Relaxed structures from a DFT study of the etch step (*O)3Si(NH2) + H2O(g) → (*O)3Si(OH) + NH3(g) (H2O replacing NH2) on α-cristobalite SiO2(101) with 4.9 single silanols per nm²

They can include metastable forms, forms that only their symmetry keeps from distorting, and reference structures, such as a clean host or a free molecule. Many lattices were held, and may come from another functional. Learned potentials proposed many of the starting structures, and made any amorphous part.

A slab (19 H, 1 N, 64 O and 32 Si atoms), relaxed in r2SCAN+rVV10 with the first 40 atoms held:
116
Lattice="12.8567 0 0 -2.0524 12.6918 0 0 0 25" pbc="T T F"
H 7.08 2.814 6
H 3.353 5.987 6
H -0.375 9.16 6
H 8.755 12.333 6
H 1.73 0.184 6.474
H 10.859 3.357 6.474
H 7.132 6.53 6.474
H 3.405 9.703 6.474
O 5.86 1.102 7.332
O 2.133 4.275 7.332
O 11.262 7.448 7.332
O 7.535 10.621 7.332
Si 6.589 2.542 7.355
Si 2.862 5.715 7.355
Si -0.866 8.888 7.355
Si 8.264 12.061 7.355
Si 2.254 0.295 7.843
O 9.267 0.518 7.774
Si 11.383 3.467 7.843
O 5.539 3.691 7.774
Si 7.656 6.64 7.843
O 1.812 6.864 7.774
Si 3.929 9.813 7.843
O 10.941 10.037 7.774
O 0 2.816 7.898
O 9.129 5.989 7.898
O 5.402 9.162 7.898
O 1.675 12.335 7.898
Si 5.232 0.017 8.345
O 2.383 1.84 8.29
Si 1.505 3.19 8.345
O 11.512 5.013 8.29
Si 10.634 6.363 8.345
O 7.785 8.186 8.29
Si 6.907 9.536 8.345
O 4.058 11.358 8.29
O 7.806 2.577 8.414
O 4.078 5.75 8.414
O 0.351 8.923 8.414
O 9.481 12.096 8.414
Si 9.108 1.721 8.849
Si 10.777 11.238 8.85
O 10.409 2.677 8.865
Si 5.379 4.891 8.852
O 6.68 5.85 8.865
Si 1.651 8.066 8.856
O 2.954 9.021 8.866
O -0.773 12.189 8.868
O 5.262 0.645 9.825
O 1.538 3.817 9.833
O 10.664 7.014 9.818
O 6.896 10.177 9.83
O 8.932 1.143 10.348
O 5.202 4.299 10.344
O 10.537 10.671 10.343
O 1.457 7.504 10.36
O 0.094 2.135 11.241
O 9.19 5.352 11.211
Si 4.58 0.416 11.263
Si 0.877 3.555 11.278
Si 9.985 6.762 11.253
O 5.455 8.544 11.292
Si 6.247 9.956 11.291
O 1.721 11.701 11.262
O 3.578 1.645 11.562
O -0.143 4.764 11.613
O 8.968 7.968 11.592
O 5.251 11.174 11.662
Si 9.423 1.376 11.873
Si 5.678 4.526 11.876
Si 1.928 7.701 11.9
Si 11.054 10.843 11.866
O -0.335 10.197 12.018
O 10.882 0.738 12.134
O 7.151 3.917 12.142
O 3.397 7.082 12.134
O 9.555 2.946 12.227
O 5.788 6.097 12.223
O 2.039 9.264 12.304
O -1.651 12.402 12.279
O 5.735 0.432 12.392
Si 12.433 1.097 12.38
O 2.017 3.549 12.429
Si 8.699 4.309 12.356
O 11.143 6.759 12.382
Si 4.942 7.464 12.396
O 7.434 9.969 12.393
Si 1.184 10.63 12.363
Si -0.39 5.9 12.743
Si 8.738 9.083 12.746
O 8.359 0.638 12.839
Si 3.374 2.724 12.762
O 4.632 3.745 12.833
O 0.875 6.901 12.836
O 10.02 10.067 12.84
Si 5.036 12.328 12.79
O -0.205 1.775 13.847
O 8.936 4.99 13.821
O 5.134 8.069 13.889
O 1.381 11.243 13.855
H 1.089 12.148 14.023
H 9.853 4.969 14.137
H 0.691 1.722 14.208
O 3.129 1.952 14.162
O -0.761 5.187 14.163
H 6.045 8.16 14.199
O 8.386 8.356 14.16
H -0.354 4.334 14.349
H 8.734 7.467 14.3
N 4.783 11.776 14.39
H 4.062 11.068 14.501
H 3.936 1.706 14.699
H 5.603 11.493 14.912
H 5.844 0.533 15.164
O 5.287 1.263 15.523
H 5.885 2.009 15.633

A slab (19 H, 1 N, 64 O and 32 Si atoms), relaxed in r2SCAN+rVV10 with the first 40 atoms held:
116
Lattice="12.8567 0 0 -2.0524 12.6918 0 0 0 25" pbc="T T F"
H 7.08 2.814 6
H 3.353 5.987 6
H -0.375 9.16 6
H 8.755 12.333 6
H 1.73 0.184 6.474
H 10.859 3.357 6.474
H 7.132 6.53 6.474
H 3.405 9.703 6.474
O 5.86 1.102 7.332
O 2.133 4.275 7.332
O 11.262 7.448 7.332
O 7.535 10.621 7.332
Si 6.589 2.542 7.355
Si 2.862 5.715 7.355
Si -0.866 8.888 7.355
Si 8.264 12.061 7.355
Si 2.254 0.295 7.843
O 9.267 0.518 7.774
Si 11.383 3.467 7.843
O 5.539 3.691 7.774
Si 7.656 6.64 7.843
O 1.812 6.864 7.774
Si 3.929 9.813 7.843
O 10.941 10.037 7.774
O 0 2.816 7.898
O 9.129 5.989 7.898
O 5.402 9.162 7.898
O 1.675 12.335 7.898
Si 5.232 0.017 8.345
O 2.383 1.84 8.29
Si 1.505 3.19 8.345
O 11.512 5.013 8.29
Si 10.634 6.363 8.345
O 7.785 8.186 8.29
Si 6.907 9.536 8.345
O 4.058 11.358 8.29
O 7.806 2.577 8.414
O 4.078 5.75 8.414
O 0.351 8.923 8.414
O 9.481 12.096 8.414
Si 9.109 1.721 8.843
Si 5.381 4.891 8.844
Si 10.767 11.238 8.848
O 10.409 2.68 8.861
O 6.678 5.851 8.866
Si 1.652 8.066 8.856
O 2.953 9.022 8.868
O -0.771 12.179 8.871
O 1.537 3.79 9.844
O 10.702 7.018 9.813
O 6.903 10.164 9.839
O 5.295 0.602 9.854
O 8.921 1.132 10.317
O 5.199 4.273 10.325
O 10.442 10.691 10.334
O 1.483 7.493 10.363
O 0.081 2.08 11.237
O 9.215 5.33 11.159
Si 10.015 6.732 11.236
Si 4.649 0.375 11.316
Si 0.868 3.496 11.279
Si 6.3 10.017 11.332
O 1.746 11.675 11.267
O 5.404 8.649 11.356
O 3.626 1.611 11.585
O -0.149 4.702 11.624
O 8.992 7.925 11.575
Si 5.699 4.536 11.84
O -0.39 10.177 11.848
Si 10.992 10.821 11.844
O 5.461 11.299 11.775
Si 9.359 1.369 11.853
Si 1.916 7.682 11.913
O 10.82 0.696 12.102
O 7.167 3.935 12.118
O 5.796 6.121 12.12
O 9.592 2.949 12.17
O 3.408 7.15 12.211
Si 8.725 4.296 12.314
O 1.936 9.252 12.331
Si 1.079 10.628 12.303
O -1.71 12.365 12.321
Si 12.358 1.06 12.368
O 2.016 3.484 12.427
O 11.163 6.717 12.378
Si 4.977 7.482 12.397
O 7.488 9.896 12.425
O 5.7 0.365 12.531
Si 3.414 2.729 12.732
Si -0.385 5.843 12.748
O 8.242 0.773 12.797
O 4.638 3.784 12.812
O 0.888 6.837 12.833
Si 8.774 9.001 12.763
O 10.053 9.989 12.863
H 3.54 10.128 13.024
Si 5.012 12.274 13.065
N 4.009 10.688 13.731
O 12.542 1.777 13.829
O 8.962 4.999 13.773
O 1.115 11.247 13.812
O 5.27 7.976 13.923
H 0.92 12.187 13.91
H 9.871 4.952 14.107
O 3.211 1.988 14.18
O -0.743 5.132 14.171
H 8.75 7.311 14.234
H 6.204 7.992 14.187
O 8.434 8.221 14.153
H 4.649 10.053 14.207
H 0.53 1.637 14.27
H -0.431 4.226 14.29
H 3.301 10.963 14.407
H 3.994 1.92 14.734
O 5.269 12.388 14.717
H 7.953 0.396 14.903

A slab (19 H, 1 N, 64 O and 32 Si atoms), relaxed in r2SCAN+rVV10 with the first 40 atoms held:
116
Lattice="12.8567 0 0 -2.0524 12.6918 0 0 0 25" pbc="T T F"
H 7.08 2.814 6
H 3.353 5.987 6
H -0.375 9.16 6
H 8.755 12.333 6
H 1.73 0.184 6.474
H 10.859 3.357 6.474
H 7.132 6.53 6.474
H 3.405 9.703 6.474
O 5.86 1.102 7.332
O 2.133 4.275 7.332
O 11.262 7.448 7.332
O 7.535 10.621 7.332
Si 6.589 2.542 7.355
Si 2.862 5.715 7.355
Si -0.866 8.888 7.355
Si 8.264 12.061 7.355
Si 2.254 0.295 7.843
O 9.267 0.518 7.774
Si 11.383 3.467 7.843
O 5.539 3.691 7.774
Si 7.656 6.64 7.843
O 1.812 6.864 7.774
Si 3.929 9.813 7.843
O 10.941 10.037 7.774
O 0 2.816 7.898
O 9.129 5.989 7.898
O 5.402 9.162 7.898
O 1.675 12.335 7.898
Si 5.232 0.017 8.345
O 2.383 1.84 8.29
Si 1.505 3.19 8.345
O 11.512 5.013 8.29
Si 10.634 6.363 8.345
O 7.785 8.186 8.29
Si 6.907 9.536 8.345
O 4.058 11.358 8.29
O 7.806 2.577 8.414
O 4.078 5.75 8.414
O 0.351 8.923 8.414
O 9.481 12.096 8.414
Si 9.109 1.722 8.844
Si 5.381 4.891 8.843
Si 10.767 11.239 8.848
O 10.409 2.681 8.859
O 6.678 5.852 8.865
Si 1.651 8.065 8.856
O 2.952 9.022 8.869
O -0.771 12.179 8.872
O 1.537 3.793 9.843
O 10.703 7.025 9.809
O 6.912 10.156 9.842
O 5.286 0.596 9.858
O 8.933 1.142 10.324
O 5.202 4.274 10.324
O 10.436 10.698 10.335
O 1.474 7.488 10.361
O 9.196 5.351 11.146
O 0.079 2.082 11.234
Si 10.008 6.746 11.229
Si 4.649 0.384 11.327
Si 0.862 3.501 11.275
Si 6.301 10.027 11.332
O 1.741 11.685 11.298
O 5.369 8.682 11.367
O 3.634 1.627 11.594
O -0.16 4.704 11.615
O 8.992 7.945 11.563
O 5.494 11.338 11.748
Si 5.692 4.556 11.839
Si 10.979 10.833 11.847
Si 9.356 1.398 11.864
Si 1.902 7.677 11.911
O -0.403 10.189 11.854
O 10.812 0.723 12.136
O 7.159 3.959 12.133
O 5.791 6.146 12.096
O 9.589 2.98 12.169
O 3.395 7.146 12.206
Si 8.719 4.324 12.313
O 1.919 9.247 12.324
Si 1.068 10.624 12.316
O -1.721 12.375 12.325
Si 12.357 1.077 12.377
O 2.007 3.494 12.425
O 11.154 6.722 12.371
Si 4.959 7.495 12.394
O 7.471 9.883 12.439
O 5.709 0.38 12.535
Si 3.41 2.75 12.736
Si -0.399 5.841 12.742
O 8.226 0.819 12.804
O 4.627 3.814 12.812
O 0.877 6.831 12.833
Si 8.769 9.001 12.768
O 10.037 10.006 12.866
H 3.58 10.139 12.924
Si 5.028 12.284 13.05
N 4 10.694 13.665
O 12.562 1.799 13.834
O 8.967 5.046 13.762
O 1.102 11.216 13.836
O 5.247 7.972 13.926
H 0.825 12.132 13.958
H 9.876 4.99 14.096
H 0.585 1.733 14.221
O 3.193 2.025 14.189
O -0.769 5.126 14.16
H 8.744 7.282 14.202
H 6.178 7.985 14.197
O 8.451 8.203 14.151
H 4.616 10.061 14.175
H -0.47 4.215 14.276
H 3.248 10.956 14.298
H 3.978 1.909 14.732
O 5.327 12.316 14.695
H 8.025 0.304 14.905

A slab (19 H, 1 N, 64 O and 32 Si atoms), relaxed in r2SCAN+rVV10 with the first 40 atoms held:
116
Lattice="12.8567 0 0 -2.0524 12.6918 0 0 0 25" pbc="T T F"
H 7.08 2.814 6
H 3.353 5.987 6
H -0.375 9.16 6
H 8.755 12.333 6
H 1.73 0.184 6.474
H 10.859 3.357 6.474
H 7.132 6.53 6.474
H 3.405 9.703 6.474
O 5.86 1.102 7.332
O 2.133 4.275 7.332
O 11.262 7.448 7.332
O 7.535 10.621 7.332
Si 6.589 2.542 7.355
Si 2.862 5.715 7.355
Si -0.866 8.888 7.355
Si 8.264 12.061 7.355
Si 2.254 0.295 7.843
O 9.267 0.518 7.774
Si 11.383 3.467 7.843
O 5.539 3.691 7.774
Si 7.656 6.64 7.843
O 1.812 6.864 7.774
Si 3.929 9.813 7.843
O 10.941 10.037 7.774
O 0 2.816 7.898
O 9.129 5.989 7.898
O 5.402 9.162 7.898
O 1.675 12.335 7.898
Si 5.232 0.017 8.345
O 2.383 1.84 8.29
Si 1.505 3.19 8.345
O 11.512 5.013 8.29
Si 10.634 6.363 8.345
O 7.785 8.186 8.29
Si 6.907 9.536 8.345
O 4.058 11.358 8.29
O 7.806 2.577 8.414
O 4.078 5.75 8.414
O 0.351 8.923 8.414
O 9.481 12.096 8.414
Si 9.106 1.72 8.848
Si 5.38 4.892 8.849
O 10.41 2.675 8.865
O 6.68 5.849 8.866
Si 1.651 8.066 8.86
O 2.954 9.021 8.866
Si 10.775 11.239 8.85
O -0.772 12.187 8.868
O 5.27 0.631 9.837
O 1.544 3.809 9.836
O 10.674 7.013 9.818
O 6.902 10.18 9.826
O 8.908 1.145 10.34
O 5.199 4.291 10.339
O 10.521 10.681 10.344
O 1.464 7.515 10.37
O 0.116 2.096 11.23
O 9.226 5.319 11.197
Si 4.622 0.366 11.286
Si 0.886 3.522 11.276
Si 10.006 6.738 11.254
O 5.477 8.521 11.271
Si 6.262 9.94 11.288
O 1.763 11.651 11.26
O 3.587 1.572 11.609
O -0.142 4.716 11.626
O 8.979 7.93 11.602
O 5.255 11.142 11.668
Si 9.413 1.353 11.863
Si 5.702 4.515 11.862
Si 1.933 7.683 11.916
Si 11.049 10.824 11.866
O -0.336 10.18 11.972
O 10.876 0.702 12.066
O 7.173 3.903 12.111
O 3.413 7.081 12.138
O 9.572 2.919 12.236
O 5.802 6.081 12.216
Si 8.721 4.286 12.347
O -1.658 12.377 12.314
O 5.755 0.383 12.434
Si 12.413 1.068 12.359
O 2.042 3.515 12.414
O 11.169 6.735 12.378
Si 4.962 7.452 12.38
O 2.018 9.237 12.365
O 7.454 9.941 12.379
Si 1.171 10.61 12.358
Si 3.407 2.711 12.742
O 8.357 0.621 12.828
O 4.658 3.728 12.824
Si -0.379 5.86 12.752
O 0.897 6.846 12.838
Si 8.747 9.052 12.75
O 10.036 10.028 12.843
Si 5.067 12.274 12.826
O -0.278 1.786 13.819
O 8.939 4.987 13.804
O 1.287 11.267 13.843
O 5.17 8.057 13.872
H 1.151 12.216 13.949
H 9.845 4.952 14.148
O 3.2 1.944 14.175
O -0.752 5.144 14.168
H 6.082 8.207 14.164
O 8.381 8.325 14.16
H 0.536 1.596 14.298
H -0.417 4.249 14.304
H 8.708 7.427 14.294
O 4.996 11.675 14.313
H 4.341 11.005 14.581
H 3.8 2.174 14.889
H 3.78 9.079 15.133
H 2.522 10.192 15.233
N 3.184 9.623 15.744
H 3.723 10.17 16.4

A slab (19 H, 1 N, 64 O and 32 Si atoms), relaxed in r2SCAN+rVV10 with the first 40 atoms held:
116
Lattice="12.8567 0 0 -2.0524 12.6918 0 0 0 25" pbc="T T F"
H 7.08 2.814 6
H 3.353 5.987 6
H -0.375 9.16 6
H 8.755 12.333 6
H 1.73 0.184 6.474
H 10.859 3.357 6.474
H 7.132 6.53 6.474
H 3.405 9.703 6.474
O 5.86 1.102 7.332
O 2.133 4.275 7.332
O 11.262 7.448 7.332
O 7.535 10.621 7.332
Si 6.589 2.542 7.355
Si 2.862 5.715 7.355
Si -0.866 8.888 7.355
Si 8.264 12.061 7.355
Si 2.254 0.295 7.843
O 9.267 0.518 7.774
Si 11.383 3.467 7.843
O 5.539 3.691 7.774
Si 7.656 6.64 7.843
O 1.812 6.864 7.774
Si 3.929 9.813 7.843
O 10.941 10.037 7.774
O 0 2.816 7.898
O 9.129 5.989 7.898
O 5.402 9.162 7.898
O 1.675 12.335 7.898
Si 5.232 0.017 8.345
O 2.383 1.84 8.29
Si 1.505 3.19 8.345
O 11.512 5.013 8.29
Si 10.634 6.363 8.345
O 7.785 8.186 8.29
Si 6.907 9.536 8.345
O 4.058 11.358 8.29
O 7.806 2.577 8.414
O 4.078 5.75 8.414
O 0.351 8.923 8.414
O 9.481 12.096 8.414
Si 9.11 1.722 8.849
Si 10.774 11.236 8.849
O 10.41 2.679 8.866
Si 5.379 4.893 8.852
O 6.681 5.849 8.865
Si 1.65 8.065 8.856
O 2.953 9.021 8.865
O -0.773 12.186 8.868
O 1.542 3.833 9.823
O 10.673 7.02 9.815
O 6.923 10.181 9.824
O 5.233 0.61 9.85
O 10.503 10.658 10.331
O 8.946 1.155 10.355
O 5.204 4.314 10.351
O 1.461 7.488 10.354
O 0.154 2.119 11.233
O 9.207 5.345 11.193
Si 9.996 6.758 11.248
O 5.451 8.543 11.248
Si 4.602 0.404 11.322
Si 0.891 3.563 11.269
Si 6.262 9.943 11.272
O 1.748 11.696 11.397
O -0.164 4.742 11.604
O 8.968 7.953 11.587
O 5.266 11.167 11.625
O 3.626 1.645 11.655
Si 11.05 10.813 11.846
Si 9.458 1.392 11.873
Si 5.692 4.549 11.879
Si 1.93 7.687 11.894
O -0.351 10.135 11.935
O 10.919 0.765 12.131
O 7.163 3.931 12.133
O 3.407 7.077 12.127
O 9.566 2.958 12.246
O 5.813 6.122 12.227
O -1.641 12.37 12.249
O 2.032 9.244 12.301
O 5.792 0.421 12.427
Si 12.483 1.082 12.37
O 2.044 3.611 12.4
Si 8.709 4.321 12.353
O 11.151 6.754 12.38
Si 4.947 7.478 12.371
O 7.429 9.946 12.393
Si 1.128 10.586 12.415
Si -0.389 5.881 12.737
Si 8.74 9.065 12.744
O 8.404 0.634 12.84
Si 3.38 2.782 12.79
O 4.646 3.79 12.848
O 0.888 6.867 12.828
O 10.018 10.052 12.837
Si 5.102 12.307 12.766
O -0.129 1.755 13.836
O 8.946 5.028 13.806
O 5.152 8.135 13.847
O 1.024 11.111 13.927
H 9.86 4.995 14.13
H 0.781 1.713 14.167
O 3.049 2.123 14.231
O -0.757 5.166 14.157
H 6.068 8.166 14.161
O 8.384 8.328 14.153
H -0.37 4.297 14.321
H 8.704 7.424 14.267
N 4.929 11.622 14.343
H 4.655 10.642 14.351
H 1.63 11.741 14.365
H 3.697 1.507 14.625
H 5.757 11.716 14.922
H 3.527 12.475 15.026
O 4.684 0.149 15.287
H 2.529 12.663 16.227

A slab (19 H, 1 N, 64 O and 32 Si atoms), relaxed in r2SCAN+rVV10 with the first 40 atoms held:
116
Lattice="12.8567 0 0 -2.0524 12.6918 0 0 0 25" pbc="T T F"
H 7.08 2.814 6
H 3.353 5.987 6
H -0.375 9.16 6
H 8.755 12.333 6
H 1.73 0.184 6.474
H 10.859 3.357 6.474
H 7.132 6.53 6.474
H 3.405 9.703 6.474
O 5.86 1.102 7.332
O 2.133 4.275 7.332
O 11.262 7.448 7.332
O 7.535 10.621 7.332
Si 6.589 2.542 7.355
Si 2.862 5.715 7.355
Si -0.866 8.888 7.355
Si 8.264 12.061 7.355
Si 2.254 0.295 7.843
O 9.267 0.518 7.774
Si 11.383 3.467 7.843
O 5.539 3.691 7.774
Si 7.656 6.64 7.843
O 1.812 6.864 7.774
Si 3.929 9.813 7.843
O 10.941 10.037 7.774
O 0 2.816 7.898
O 9.129 5.989 7.898
O 5.402 9.162 7.898
O 1.675 12.335 7.898
Si 5.232 0.017 8.345
O 2.383 1.84 8.29
Si 1.505 3.19 8.345
O 11.512 5.013 8.29
Si 10.634 6.363 8.345
O 7.785 8.186 8.29
Si 6.907 9.536 8.345
O 4.058 11.358 8.29
O 7.806 2.577 8.414
O 4.078 5.75 8.414
O 0.351 8.923 8.414
O 9.481 12.096 8.414
Si 1.651 8.06 8.848
Si 9.107 1.72 8.855
O 10.408 2.677 8.865
Si 5.378 4.892 8.853
O 6.68 5.849 8.865
O 2.95 9.023 8.866
Si 10.785 11.238 8.858
O -0.774 12.198 8.865
O 5.203 0.674 9.821
O 1.517 3.865 9.804
O 10.658 7.016 9.819
O 6.908 10.187 9.823
O 5.191 4.31 10.349
O 1.463 7.422 10.319
O 8.931 1.154 10.361
O 10.638 10.667 10.367
O 0.061 2.218 11.229
Si 0.828 3.646 11.237
O 9.153 5.397 11.233
Si 4.552 0.5 11.286
Si 9.961 6.802 11.252
O 5.413 8.576 11.255
Si 6.227 9.977 11.268
O 1.7 11.781 11.325
O -0.21 4.847 11.546
O 3.549 1.717 11.637
O 8.961 8.032 11.559
O 5.227 11.199 11.606
Si 1.919 7.687 11.85
Si 9.388 1.402 11.899
Si 5.652 4.566 11.883
Si 11.068 10.914 11.914
O 2.033 9.273 12.096
O 10.861 0.813 12.187
O 9.498 2.976 12.244
O 7.116 3.953 12.166
O 5.789 6.144 12.197
O 3.386 7.094 12.158
O -0.325 10.326 12.264
O -1.688 12.488 12.253
O 5.757 0.548 12.364
Si 12.416 1.188 12.384
O 1.989 3.722 12.354
Si 8.662 4.349 12.376
O 11.107 6.819 12.396
Si 4.932 7.499 12.374
O 7.393 9.989 12.392
Si 1.249 10.647 12.395
Si -0.423 5.947 12.72
Si 8.722 9.131 12.729
Si 4.991 12.331 12.746
O 8.33 0.625 12.848
Si 3.295 2.857 12.773
O 0.848 6.947 12.813
O 9.985 10.138 12.837
O 4.586 3.833 12.852
O -0.162 1.882 13.834
O 8.912 5.036 13.836
O 5.173 8.134 13.854
O 1.685 11.128 13.895
H 2.674 11.128 14.002
H 0.773 1.912 14.105
O -0.761 5.198 14.127
O 8.383 8.376 14.134
O 2.852 2.236 14.193
H 9.827 4.999 14.153
H 6.093 8.13 14.158
N 4.554 11.509 14.187
H -0.387 4.318 14.262
H 8.74 7.487 14.257
H 5.022 10.63 14.382
H 3.401 1.626 14.745
H 4.472 12.054 15.038
H 1.664 12.34 15.176
O 4.038 0.412 15.701
H 3.592 0.36 16.552

A slab (19 H, 1 N, 64 O and 32 Si atoms), relaxed in r2SCAN+rVV10 with the first 40 atoms held:
116
Lattice="12.8567 0 0 -2.0524 12.6918 0 0 0 25" pbc="T T F"
H 7.08 2.814 6
H 3.353 5.987 6
H -0.375 9.16 6
H 8.755 12.333 6
H 1.73 0.184 6.474
H 10.859 3.357 6.474
H 7.132 6.53 6.474
H 3.405 9.703 6.474
O 5.86 1.102 7.332
O 2.133 4.275 7.332
O 11.262 7.448 7.332
O 7.535 10.621 7.332
Si 6.589 2.542 7.355
Si 2.862 5.715 7.355
Si -0.866 8.888 7.355
Si 8.264 12.061 7.355
Si 2.254 0.295 7.843
O 9.267 0.518 7.774
Si 11.383 3.467 7.843
O 5.539 3.691 7.774
Si 7.656 6.64 7.843
O 1.812 6.864 7.774
Si 3.929 9.813 7.843
O 10.941 10.037 7.774
O 0 2.816 7.898
O 9.129 5.989 7.898
O 5.402 9.162 7.898
O 1.675 12.335 7.898
Si 5.232 0.017 8.345
O 2.383 1.84 8.29
Si 1.505 3.19 8.345
O 11.512 5.013 8.29
Si 10.634 6.363 8.345
O 7.785 8.186 8.29
Si 6.907 9.536 8.345
O 4.058 11.358 8.29
O 7.806 2.577 8.414
O 4.078 5.75 8.414
O 0.351 8.923 8.414
O 9.481 12.096 8.414
Si 10.778 11.237 8.849
Si 9.109 1.721 8.852
O 10.409 2.679 8.865
Si 5.379 4.892 8.853
O 6.68 5.85 8.865
Si 1.65 8.064 8.852
O 2.953 9.021 8.867
O -0.772 12.189 8.868
O 5.231 0.642 9.833
O 1.534 3.84 9.819
O 10.67 7.019 9.816
O 6.907 10.173 9.831
O 5.199 4.305 10.347
O 1.448 7.484 10.347
O 10.546 10.657 10.339
O 8.949 1.154 10.358
O 0.129 2.141 11.236
O 9.19 5.357 11.2
Si 9.985 6.767 11.247
Si 4.588 0.43 11.297
Si 0.879 3.578 11.264
O 5.441 8.554 11.286
Si 6.249 9.958 11.287
O 1.746 11.703 11.316
O 3.588 1.65 11.632
O -0.17 4.765 11.593
O 8.966 7.972 11.58
O 5.263 11.187 11.639
Si 9.444 1.394 11.884
Si 5.677 4.537 11.879
Si 1.924 7.678 11.883
Si 11.052 10.841 11.864
O -0.341 10.184 12.042
O 7.152 3.928 12.137
O 3.395 7.063 12.117
O 10.908 0.778 12.157
O 9.556 2.965 12.244
O 5.798 6.112 12.218
O 2.034 9.241 12.279
O -1.651 12.398 12.257
O 5.775 0.451 12.393
Si 12.469 1.11 12.384
O 2.034 3.629 12.39
Si 8.696 4.326 12.354
O 11.138 6.766 12.383
Si 4.933 7.466 12.383
O 7.428 9.959 12.399
Si 1.184 10.612 12.369
Si -0.401 5.893 12.734
Si 8.738 9.077 12.744
O 8.388 0.64 12.848
Si 3.355 2.774 12.788
O 4.635 3.771 12.845
O 0.872 6.888 12.83
O 10.015 10.069 12.841
Si 5.066 12.331 12.781
O -0.12 1.78 13.844
O 8.932 5.032 13.81
O 1.379 11.304 13.827
O 5.102 8.08 13.879
H 9.845 4.993 14.134
H 0.801 1.761 14.152
O 2.999 2.113 14.213
O -0.764 5.178 14.154
H 8.696 7.416 14.243
H 6.01 8.171 14.198
O 8.406 8.333 14.154
H -0.357 4.321 14.333
H 4.273 10.874 14.43
N 4.837 11.716 14.364
H 1.019 10.878 14.608
H 3.693 1.582 14.688
H 5.677 11.583 14.913
H 5.556 0.248 15.136
O 4.922 0.858 15.574
H 5.472 1.541 15.969

A slab (19 H, 1 N, 64 O and 32 Si atoms), relaxed in r2SCAN+rVV10 with the first 40 atoms held:
116
Lattice="12.8567 0 0 -2.0524 12.6918 0 0 0 25" pbc="T T F"
H 7.08 2.814 6
H 3.353 5.987 6
H -0.375 9.16 6
H 8.755 12.333 6
H 1.73 0.184 6.474
H 10.859 3.357 6.474
H 7.132 6.53 6.474
H 3.405 9.703 6.474
O 5.86 1.102 7.332
O 2.133 4.275 7.332
O 11.262 7.448 7.332
O 7.535 10.621 7.332
Si 6.589 2.542 7.355
Si 2.862 5.715 7.355
Si -0.866 8.888 7.355
Si 8.264 12.061 7.355
Si 2.254 0.295 7.843
O 9.267 0.518 7.774
Si 11.383 3.467 7.843
O 5.539 3.691 7.774
Si 7.656 6.64 7.843
O 1.812 6.864 7.774
Si 3.929 9.813 7.843
O 10.941 10.037 7.774
O 0 2.816 7.898
O 9.129 5.989 7.898
O 5.402 9.162 7.898
O 1.675 12.335 7.898
Si 5.232 0.017 8.345
O 2.383 1.84 8.29
Si 1.505 3.19 8.345
O 11.512 5.013 8.29
Si 10.634 6.363 8.345
O 7.785 8.186 8.29
Si 6.907 9.536 8.345
O 4.058 11.358 8.29
O 7.806 2.577 8.414
O 4.078 5.75 8.414
O 0.351 8.923 8.414
O 9.481 12.096 8.414
Si 1.651 8.06 8.847
Si 9.107 1.72 8.855
O 10.408 2.677 8.865
Si 5.378 4.892 8.853
O 6.68 5.849 8.865
O 2.949 9.023 8.866
Si 10.785 11.238 8.858
O -0.774 12.198 8.865
O 5.204 0.675 9.82
O 1.516 3.865 9.804
O 10.657 7.016 9.819
O 6.907 10.187 9.824
O 5.193 4.311 10.35
O 1.462 7.42 10.318
O 8.931 1.153 10.36
O 10.638 10.667 10.366
O 0.058 2.222 11.231
Si 0.828 3.649 11.238
O 9.154 5.4 11.235
Si 4.552 0.503 11.285
Si 9.961 6.805 11.253
O 5.415 8.578 11.259
Si 6.228 9.979 11.27
O 1.7 11.784 11.325
O -0.208 4.851 11.547
O 3.55 1.72 11.635
O 8.962 8.035 11.56
O 5.229 11.202 11.611
Si 1.92 7.688 11.847
Si 9.389 1.402 11.898
Si 5.654 4.567 11.883
Si 11.07 10.916 11.913
O 2.036 9.275 12.09
O 10.862 0.812 12.187
O 9.501 2.976 12.24
O 7.118 3.953 12.167
O 5.791 6.145 12.198
O 3.387 7.094 12.156
O -1.685 12.49 12.25
O -0.322 10.327 12.262
O 5.757 0.552 12.362
Si 12.416 1.188 12.385
O 1.989 3.724 12.354
Si 8.664 4.349 12.376
O 11.108 6.823 12.397
Si 4.932 7.499 12.376
O 7.395 9.992 12.393
Si 1.252 10.647 12.394
Si -0.422 5.952 12.72
Si 8.725 9.134 12.73
Si 4.99 12.335 12.747
O 8.33 0.628 12.849
Si 3.296 2.86 12.771
O 0.849 6.951 12.814
O 9.988 10.141 12.838
O 4.587 3.835 12.852
O -0.162 1.878 13.837
O 8.916 5.031 13.838
O 5.169 8.131 13.858
O 1.688 11.124 13.894
H 2.678 11.123 14
H 0.773 1.906 14.107
O -0.76 5.202 14.128
O 8.386 8.38 14.135
O 2.854 2.236 14.191
H 9.832 4.997 14.152
H 6.088 8.127 14.164
N 4.547 11.52 14.191
H -0.38 4.326 14.267
H 8.75 7.495 14.264
H 5.028 10.654 14.406
H 3.409 1.627 14.738
H 4.439 12.077 15.032
H 1.671 12.339 15.167
O 4.053 0.409 15.69
H 3.608 0.364 16.541
